Relaxed structures from a DFT study of gaseous HfOI; name: iodooxohafnium

They can include metastable forms and fragments. An ion may have rearranged or come apart. Learned potentials proposed many of the starting structures.

The neutral form of HfOI (1 Hf, 1 I and 1 O atoms, doublet), relaxed in ωB97X-D3(BJ):
3
pbc="F F F"
Hf 0.091 0.733 0.418
O -1.517 0.197 0.786
I 1.426 -0.93 -1.205

The cation of HfOI (1 Hf, 1 I and 1 O atoms, charge +1, singlet), relaxed in ωB97X-D3(BJ):
3
pbc="F F F"
Hf 0.122 0.743 0.44
O -1.454 0.16 0.717
I 1.332 -0.903 -1.157

The anion of HfOI (1 Hf, 1 I and 1 O atoms, charge -1, singlet), relaxed in ωB97X-D3(BJ):
3
pbc="F F F"
Hf -0.636 -0.35 -0.411
O -1.468 0.169 1.054
I 2.103 0.181 -0.643
